Relaxed point defects in KCsSi2 (R3)

Each is one defect in a periodic cell, named by the atoms that it adds and removes. Nearby atoms may have rearranged, and its site needn't be the most stable one. Unless it was free, the lattice is the bulk crystal's, which may come from another functional.

One K vacancy (Cs16K15Si32, net moment 1 μB), relaxed in r2SCAN:
63
Lattice="-9.2997 -5.3692 -7.6337 -9.2997 5.3692 7.6337 -18.5995 10.7384 -7.6337" pbc="T T T"
Si -19.758 0.754 -11.532
Si -23.148 5.565 -10.983
K -26.159 7.152 -10.941
Cs -18.536 3.686 -9.869
Si -24.438 4.888 -9.072
Si -29.213 8.607 -9.072
Si -22.006 4.98 -8.959
Si -23.324 6.991 -8.991
Si -31.591 8.52 -8.991
Si -18.596 9.343 -8.084
Cs -15.922 0.752 -7.118
Cs -20.59 1.942 -7.118
Si -16.165 4.4 -7.008
Cs -26.208 8.129 -6.849
K -12.934 -2.568 -6.479
K -19.209 6.191 -6.479
K -15.633 8.909 -6.396
K -21.667 9.084 -6.396
Si -18.599 10.738 -6.093
Cs -11.809 1.665 -5.619
Cs -23.437 5.048 -5.619
Cs -29.852 9.394 -5.619
Si -17.555 3.567 -5.234
Si -15.155 3.516 -4.982
Si -16.271 5.634 -4.952
Si -24.185 11.274 -4.952
Si -26.576 11.367 -4.982
Si -9.373 3.988 -3.898
Si -26.667 5.996 -3.898
Si -11.845 -1.353 -3.349
Si -20.805 6.526 -3.349
K -17.925 8.34 -3.307
K -21.014 11.354 -3.307
K -14.911 -0.037 -2.971
K -20.412 3.212 -2.971
K -29.775 12.932 -2.971
Cs -8.623 0.546 -2.683
Cs -13.816 7.195 -2.683
Cs -24.06 8.367 -2.683
Cs -6.14 3.471 -2.235
Cs -12.523 3.582 -2.235
K -4.475 -0.375 -1.969
K -16.686 4.063 -1.969
K -25.337 12.42 -1.969
Si -9.3 5.369 -1.927
Si -19.482 5.966 -1.357
Si -20.747 7.982 -1.438
Si -11.909 -0.071 -1.326
Si -21.883 5.83 -1.326
Si -17.393 0.701 -0.451
Si -1.21 0.695 -0.451
Cs -9.987 2.674 0.515
Si -6.706 1.061 0.625
Si -14.328 5.278 0.625
Cs -17.056 7.894 0.785
Cs -21.835 10.824 0.785
K -14.356 1.746 1.155
K -18.498 3.483 1.238
Si -6.733 2.681 2.4
Si -12.911 4.49 2.4
Si -15.343 4.569 2.682
Si -14.067 6.594 2.652
Cs -9.3 5.369 3.753
